Relaxed structures: Pm-3m ThRh3(110) on Pm-3m YbPd(110)

2 cells of ThRh3(110) on 3 of YbPd(110), with [1-10] along [1-11]; the film is strained by +1.4% and +1.4% in the plane and −1.0% along its normal. The learned potential PET-MAD placed the film on the substrate, for up to three pairs of terminations. DFT then relaxed up to 6 Å on each side of the interface, with the rest of the substrate held and the rest of the film rigid, and the same atoms of each slab alone.

The interface (15 Pd, 24 Rh, 8 Th and 15 Yb atoms), relaxed in r2SCAN+rVV10:
62
Lattice="3.3899 4.794 0 -6.7797 4.794 0 0 0 35.84" pbc="T T F"
Yb -0.002 0.001 6.897
Yb -3.392 4.795 6.897
Yb -0.002 4.795 6.897
Pd -1.698 2.396 7.34
Pd 1.692 2.396 7.34
Pd -1.698 7.19 7.34
Pd -5.086 4.796 9.427
Pd -1.696 4.796 9.427
Pd 1.693 4.796 9.427
Yb -3.39 2.399 9.635
Yb 0 2.399 9.635
Yb -3.39 7.193 9.635
Yb 0 0 12.097
Pd -1.695 2.397 12.097
Pd 1.695 2.397 12.097
Yb -3.39 4.794 12.097
Yb 0 4.794 12.097
Pd -1.695 7.191 12.097
Yb -3.254 2.486 14.467
Yb -3.484 7.061 14.484
Yb 0.008 2.415 14.634
Pd 1.749 4.782 14.63
Pd -5.29 4.677 14.669
Pd -1.504 4.875 14.652
Pd -1.561 7.086 16.593
Yb -3.396 4.813 16.943
Pd 1.221 1.818 17.024
Pd -1.4 2.82 17.084
Yb 0.257 5.271 17.378
Yb -3.468 8.733 17.428
Rh -4.126 3.274 19.05
Rh -0.735 1.11 19.073
Rh 1.065 3.413 19.119
Rh -2.253 6.007 19.09
Th -1.552 3.463 20.32
Th -4.881 5.821 20.298
Rh 0.203 5.781 20.341
Rh -3.209 8.287 20.312
Rh -0.642 1.065 21.814
Rh 1.012 3.414 21.831
Rh -4.037 3.476 21.798
Rh -2.374 5.808 21.809
Rh -1.518 3.444 23.239
Rh -4.888 5.84 23.229
Th 0.189 5.84 23.203
Th -3.204 8.241 23.193
Rh -0.659 1.047 24.63
Rh -4.049 3.444 24.63
Rh 1.034 3.444 24.628
Rh -2.356 5.841 24.628
Th -1.509 3.448 26.073
Th -4.899 5.845 26.073
Rh 0.19 5.841 26.071
Rh -3.2 8.238 26.071
Rh -0.682 1.015 27.558
Rh -4.072 3.412 27.558
Rh 1.055 3.472 27.566
Rh -2.334 5.869 27.566
Rh -1.509 3.439 28.77
Rh -4.899 5.836 28.77
Th 0.193 5.841 28.828
Th -3.197 8.238 28.828

The strained slab of Pm-3m ThRh3(110) alone (24 Rh and 8 Th atoms), relaxed in r2SCAN+rVV10:
32
Lattice="3.3899 4.794 0 -6.7797 4.794 0 0 0 23.04" pbc="T T F"
Rh -0.659 0.924 6.698
Rh -4.049 3.321 6.698
Rh 1.177 3.521 6.7
Rh -2.213 5.918 6.7
Th -1.438 3.42 7.695
Th -4.828 5.817 7.695
Rh 0.258 5.817 7.822
Rh -3.132 8.214 7.822
Rh -0.551 1.08 9.311
Rh 1.064 3.364 9.311
Rh -3.941 3.477 9.311
Rh -2.326 5.761 9.311
Rh -1.439 3.421 10.687
Rh -4.829 5.818 10.687
Th 0.256 5.818 10.682
Th -3.134 8.215 10.682
Rh -0.591 1.024 12.111
Rh -3.981 3.421 12.111
Rh 1.102 3.421 12.109
Rh -2.288 5.818 12.109
Th -1.441 3.425 13.553
Th -4.83 5.822 13.553
Rh 0.258 5.818 13.552
Rh -3.132 8.215 13.552
Rh -0.613 0.992 15.038
Rh -4.003 3.389 15.038
Rh 1.124 3.449 15.047
Rh -2.266 5.846 15.047
Rh -1.44 3.415 16.251
Rh -4.83 5.812 16.251
Th 0.261 5.817 16.309
Th -3.129 8.214 16.309

The interface (15 Pd, 24 Rh, 8 Th and 15 Yb atoms), relaxed in r2SCAN+rVV10:
62
Lattice="3.3899 4.794 0 -6.7797 4.794 0 0 0 36" pbc="T T F"
Yb -0.002 0.001 6.573
Yb -3.392 4.795 6.573
Yb -0.002 4.795 6.573
Pd -1.698 2.396 7.017
Pd 1.692 2.396 7.017
Pd -1.698 7.19 7.017
Pd -5.086 4.796 9.103
Pd -1.696 4.796 9.103
Pd 1.693 4.796 9.103
Yb -3.39 2.399 9.311
Yb 0 2.399 9.311
Yb -3.39 7.193 9.311
Yb 0 0 11.773
Pd -1.695 2.397 11.773
Pd 1.695 2.397 11.773
Yb -3.39 4.794 11.773
Yb 0 4.794 11.773
Pd -1.695 7.191 11.773
Yb -3.463 7.077 14.061
Yb -3.189 2.509 14.17
Pd -5.179 4.681 14.284
Pd 1.692 4.797 14.289
Pd -1.51 4.864 14.349
Yb 0.094 2.365 14.477
Pd -1.655 7.166 16.059
Pd -1.701 2.519 16.75
Yb -3.611 9.096 16.836
Yb -3.465 5.053 16.893
Yb -0.021 4.979 17.145
Pd 1.065 2.136 17.355
Rh -0.969 7.592 18.448
Rh 1.711 3.932 19.303
Rh -3.303 6.91 19.305
Th -2.027 2.868 19.694
Th -5.597 5.225 19.872
Rh -0.526 5.315 19.922
Rh -1.324 7.669 21.209
Rh 0.239 2.897 21.262
Rh -3.105 5.192 21.268
Rh 2.037 5.406 21.352
Th -3.917 7.664 22.577
Rh -2.251 2.907 22.67
Rh -5.619 5.276 22.659
Th -0.564 5.295 22.733
Rh 0.284 2.864 24.111
Rh -3.106 5.261 24.111
Rh 1.98 5.26 24.113
Rh -1.409 7.657 24.113
Th -2.263 2.853 25.494
Th -5.653 5.25 25.494
Rh -0.557 5.265 25.551
Rh -3.947 7.662 25.551
Rh 0.348 2.949 26.87
Rh -3.042 5.346 26.87
Rh 1.981 5.261 27.036
Rh -1.409 7.658 27.036
Rh -2.213 2.92 28.276
Rh -5.603 5.317 28.276
Th -0.499 5.343 28.482
Th -3.889 7.74 28.482
Rh 0.065 2.544 29.387
Rh -3.325 4.941 29.387

The strained slab of Pm-3m ThRh3(110) alone (24 Rh and 8 Th atoms), relaxed in r2SCAN+rVV10:
32
Lattice="3.3899 4.794 0 -6.7797 4.794 0 0 0 24" pbc="T T F"
Rh -1.518 8.148 6.535
Rh -1.521 5.74 7.488
Rh 0.7 4.75 7.563
Th -5.459 5.486 7.636
Th -2.291 2.967 7.75
Rh -3.863 7.772 7.946
Rh 0.399 2.797 9.195
Rh -3.132 5.232 9.338
Rh 2.247 5.421 9.34
Rh -1.36 7.791 9.261
Rh -2.161 2.92 10.585
Th -0.465 5.309 10.569
Rh -5.55 5.306 10.654
Th -3.875 7.703 10.724
Rh 0.354 2.89 12.098
Rh -3.036 5.287 12.098
Rh 2.051 5.286 12.099
Rh -1.339 7.683 12.099
Th -2.193 2.878 13.48
Th -5.583 5.275 13.48
Rh -0.486 5.291 13.537
Rh -3.876 7.688 13.537
Rh 0.418 2.975 14.857
Rh -2.971 5.372 14.857
Rh 2.052 5.286 15.022
Rh -1.338 7.683 15.022
Rh -2.143 2.945 16.263
Rh -5.533 5.342 16.263
Th -0.429 5.369 16.468
Th -3.819 7.766 16.468
Rh 0.135 2.57 17.374
Rh -3.255 4.967 17.374

The interface (15 Pd, 24 Rh, 8 Th and 15 Yb atoms), relaxed in r2SCAN+rVV10:
62
Lattice="3.3899 4.794 0 -6.7797 4.794 0 0 0 35.84" pbc="T T F"
Yb -0.002 0.001 6.747
Yb -3.392 4.795 6.747
Yb -0.002 4.795 6.747
Pd -1.698 2.396 7.19
Pd 1.692 2.396 7.19
Pd -1.698 7.19 7.19
Pd -5.086 4.796 9.276
Pd -1.696 4.796 9.276
Pd 1.693 4.796 9.276
Yb -3.39 2.399 9.484
Yb 0 2.399 9.484
Yb -3.39 7.193 9.484
Yb 0 0 11.946
Pd -1.695 2.397 11.946
Pd 1.695 2.397 11.946
Yb -3.39 4.794 11.946
Yb 0 4.794 11.946
Pd -1.695 7.191 11.946
Yb 0.008 7.169 14.245
Pd 1.625 4.723 14.258
Pd -5.066 4.763 14.347
Pd -1.507 4.734 14.401
Yb -3.397 7.239 14.47
Yb 0.009 2.239 14.729
Yb -3.23 4.468 16.574
Pd -1.741 6.925 16.747
Yb 0.606 5.238 16.914
Pd -4.77 7.059 17.013
Pd -0.998 2.769 17.344
Yb -6.085 4.47 18.153
Rh -3.342 2.755 18.889
Rh -1.306 1.002 19.439
Th -2.547 5.777 19.535
Th 0.768 3.169 19.6
Rh -5.156 5.662 20.783
Rh -3.519 8.084 20.815
Rh -0.126 5.634 20.925
Rh -1.763 3.337 20.951
Th -4.317 3.287 22.226
Th -0.906 0.872 22.333
Rh -2.64 5.7 22.292
Rh 0.78 3.27 22.362
Rh -1.791 3.276 23.744
Rh -5.141 5.665 23.721
Rh -0.086 5.687 23.736
Rh -3.447 8.065 23.731
Rh -0.922 0.879 25.171
Rh -4.312 3.276 25.171
Th 0.771 3.276 25.176
Th -2.619 5.673 25.176
Rh -1.813 3.217 26.531
Rh -5.203 5.614 26.531
Rh -0.035 5.732 26.536
Rh -3.425 8.129 26.536
Rh 0.78 3.272 27.972
Rh -2.61 5.669 27.972
Th -0.923 0.874 28.262
Th -4.313 3.271 28.262
Rh -1.687 3.377 29.138
Rh -0.145 5.556 29.145
Rh -5.077 5.774 29.138
Rh -3.535 7.953 29.145

The strained slab of Pm-3m ThRh3(110) alone (24 Rh and 8 Th atoms), relaxed in r2SCAN+rVV10:
32
Lattice="3.3899 4.794 0 -6.7797 4.794 0 0 0 23.04" pbc="T T F"
Th 0.905 3.209 6.716
Th -2.485 5.606 6.716
Rh -0.793 0.81 6.76
Rh -4.183 3.207 6.76
Rh -1.627 3.227 7.974
Rh -5.016 5.624 7.974
Rh 0.043 5.588 7.975
Rh -3.347 7.985 7.975
Th -0.791 0.813 9.481
Th -4.181 3.21 9.481
Rh 0.904 3.21 9.454
Rh -2.486 5.607 9.454
Rh -1.623 3.231 10.895
Rh -5.012 5.628 10.895
Rh 0.043 5.588 10.897
Rh -3.347 7.985 10.897
Rh -0.789 0.814 12.331
Rh -4.179 3.211 12.331
Th 0.904 3.212 12.336
Th -2.486 5.609 12.336
Rh -1.68 3.152 13.691
Rh -5.07 5.549 13.691
Rh 0.098 5.668 13.696
Rh -3.292 8.065 13.696
Rh 0.913 3.207 15.132
Rh -2.477 5.604 15.132
Th -0.79 0.809 15.422
Th -4.18 3.206 15.422
Rh -1.554 3.313 16.298
Rh -0.012 5.492 16.305
Rh -4.944 5.71 16.298
Rh -3.402 7.889 16.305
